Relaxed structures: Fm-3m YSe(100) on P4/nmm TaMoN(001)

5 cells of YSe(100) on 9 of TaMoN(001), with [031] along [100]; the film is strained by +1.5% and +1.5% in the plane and −0.2% along its normal. The learned potential PET-MAD placed the film on the substrate, for up to three pairs of terminations. DFT then relaxed up to 6 Å on each side of the interface, with the rest of the substrate held and the rest of the film rigid, and the same atoms of each slab alone.

The interface (36 Mo, 36 N, 25 Se, 36 Ta and 25 Y atoms), relaxed in r2SCAN+rVV10:
158
Lattice="9.2156 0 0 0 9.2156 0 0 0 43.2" pbc="T T F"
N 3.069 1.529 7.601
N 6.141 1.529 7.601
N 9.212 1.529 7.601
N 3.069 4.601 7.601
N 6.141 4.601 7.601
N 9.212 4.601 7.601
N 3.069 7.673 7.601
N 6.141 7.673 7.601
N 9.212 7.673 7.601
Ta 1.534 3.066 7.964
Ta 4.606 3.066 7.964
Ta 7.677 3.066 7.964
Ta 1.534 6.137 7.964
Ta 4.606 6.137 7.964
Ta 7.677 6.137 7.964
Ta 1.534 9.209 7.964
Ta 4.606 9.209 7.964
Ta 7.677 9.209 7.964
Mo 3.067 1.532 9.795
Mo 6.139 1.532 9.795
Mo 9.211 1.532 9.795
Mo 3.067 4.604 9.795
Mo 6.139 4.604 9.795
Mo 9.211 4.604 9.795
Mo 3.067 7.676 9.795
Mo 6.139 7.676 9.795
Mo 9.211 7.676 9.795
Mo 1.53 3.068 11.281
Mo 4.602 3.068 11.281
Mo 7.674 3.068 11.281
Mo 1.53 6.14 11.281
Mo 4.602 6.14 11.281
Mo 7.674 6.14 11.281
Mo 1.53 9.212 11.281
Mo 4.602 9.212 11.281
Mo 7.674 9.212 11.281
Ta 0 1.536 13.116
Ta 3.072 1.536 13.116
Ta 6.144 1.536 13.116
Ta 0 4.608 13.116
Ta 3.072 4.608 13.116
Ta 6.144 4.608 13.116
Ta 0 7.68 13.116
Ta 3.072 7.68 13.116
Ta 6.144 7.68 13.116
N 1.536 0 13.454
N 4.608 0 13.454
N 7.68 0 13.454
N 1.536 3.072 13.454
N 4.608 3.072 13.454
N 7.68 3.072 13.454
N 1.536 6.144 13.454
N 4.608 6.144 13.454
N 7.68 6.144 13.454
N 0 1.536 15.371
N 3.072 1.536 15.371
N 6.144 1.536 15.371
N 0 4.608 15.371
N 3.072 4.608 15.371
N 6.144 4.608 15.371
N 0 7.68 15.371
N 3.072 7.68 15.371
N 6.144 7.68 15.371
Ta 1.536 0 15.709
Ta 4.608 0 15.709
Ta 7.68 0 15.709
Ta 1.536 3.072 15.709
Ta 4.608 3.072 15.709
Ta 7.68 3.072 15.709
Ta 1.536 6.144 15.709
Ta 4.608 6.144 15.709
Ta 7.68 6.144 15.709
Mo 6.146 1.523 17.549
Mo 0.011 4.603 17.549
Mo 3.065 4.603 17.55
Mo 6.144 4.602 17.545
Mo -0.001 7.674 17.55
Mo 6.145 7.685 17.549
Mo 3.076 1.536 17.552
Mo 9.214 1.533 17.55
Mo 3.076 7.672 17.551
Mo 4.604 3.062 19.022
Mo 7.683 3.057 19.015
Mo 4.606 6.143 19.016
Mo 7.691 6.139 19.006
Mo 1.538 9.209 18.979
Mo 7.668 0.001 19.084
Mo 1.547 3.079 19.081
Mo 1.533 6.119 19.081
Mo 4.627 9.201 19.077
Ta 0.067 1.548 20.902
Ta 3.106 1.459 20.899
Ta 6.112 1.57 20.922
Ta 3.118 4.626 20.92
Ta 6.141 4.61 20.895
Ta 9.175 4.553 20.907
Ta 3.016 7.643 20.9
Ta 6.188 7.63 20.904
Ta 9.201 7.721 20.903
N 7.701 6.119 21.149
N 1.543 9.204 21.119
N 7.668 3.048 21.166
N 4.596 3.074 21.182
N 4.624 6.155 21.17
N 7.688 0.036 21.32
N 1.594 3.054 21.314
N 1.485 6.13 21.32
N 4.611 9.142 21.31
Y 8.085 0.61 23.708
Y 2.31 2.622 23.736
Y 0.823 6.427 23.715
Y 4.283 8.338 23.734
Se 5.361 1.75 23.912
Se 8.907 3.674 23.924
Se 3.462 5.312 23.904
Se 6.996 7.194 23.915
Se 1.585 9.125 24.032
Y 6.201 4.432 24.1
Se 8.03 0.81 26.741
Se 2.509 2.647 26.743
Se 0.65 6.338 26.739
Se 4.341 8.169 26.738
Y 5.272 1.736 26.778
Y 8.946 3.585 26.774
Y 3.431 5.4 26.772
Y 7.087 7.245 26.766
Y 1.588 9.095 26.788
Se 6.182 4.502 26.859
Y 8.028 0.808 29.666
Se 5.263 1.73 29.666
Y 2.499 2.651 29.666
Se 8.95 3.573 29.666
Y 6.185 4.495 29.666
Se 3.42 5.416 29.666
Y 0.655 6.338 29.666
Se 7.106 7.259 29.666
Y 4.342 8.181 29.666
Se 1.577 9.102 29.666
Se 8.028 0.807 32.454
Se 2.499 2.65 32.454
Se 6.185 4.493 32.454
Se 0.656 6.337 32.454
Se 4.342 8.18 32.454
Y 5.265 1.726 32.585
Y 8.951 3.57 32.585
Y 3.422 5.413 32.585
Y 7.108 7.256 32.585
Y 1.579 9.099 32.585
Y 8.03 0.809 35.166
Y 2.501 2.652 35.166
Y 6.187 4.495 35.166
Y 0.658 6.338 35.166
Y 4.344 8.181 35.166
Se 5.265 1.732 35.54
Se 8.951 3.575 35.54
Se 3.422 5.418 35.54
Se 7.108 7.261 35.54
Se 1.579 9.104 35.54

The strained slab of Fm-3m YSe(100) alone (25 Se and 25 Y atoms), relaxed in r2SCAN+rVV10:
50
Lattice="9.2156 0 0 0 9.2156 0 0 0 25.6" pbc="T T F"
Se 5.322 1.605 6.834
Se 9.009 3.449 6.834
Se 3.479 5.292 6.834
Se 7.166 7.135 6.834
Se 1.636 8.978 6.834
Y 8.087 0.684 7.28
Y 2.558 2.527 7.28
Y 6.244 4.37 7.28
Y 0.715 6.213 7.28
Y 4.401 8.056 7.28
Y 5.323 1.604 9.798
Y 9.009 3.447 9.798
Y 3.479 5.291 9.798
Y 7.166 7.134 9.797
Y 1.636 8.977 9.798
Se 8.087 0.683 10.012
Se 2.558 2.526 10.012
Se 6.244 4.369 10.012
Se 0.715 6.212 10.012
Se 4.401 8.055 10.012
Y 8.087 0.684 12.805
Se 5.322 1.606 12.805
Y 2.558 2.527 12.805
Se 9.008 3.449 12.805
Y 6.244 4.37 12.805
Se 3.479 5.292 12.805
Y 0.714 6.213 12.805
Se 7.165 7.135 12.805
Y 4.401 8.057 12.805
Se 1.636 8.978 12.805
Se 8.087 0.683 15.593
Se 2.558 2.526 15.593
Se 6.244 4.369 15.593
Se 0.715 6.212 15.593
Se 4.401 8.056 15.593
Y 5.324 1.602 15.724
Y 9.01 3.445 15.724
Y 3.481 5.288 15.724
Y 7.167 7.131 15.724
Y 1.638 8.975 15.724
Y 8.089 0.685 18.306
Y 2.56 2.528 18.306
Y 6.246 4.371 18.306
Y 0.717 6.214 18.306
Y 4.403 8.057 18.306
Se 5.324 1.607 18.679
Se 9.01 3.45 18.679
Se 3.481 5.294 18.679
Se 7.167 7.137 18.679
Se 1.638 8.98 18.679
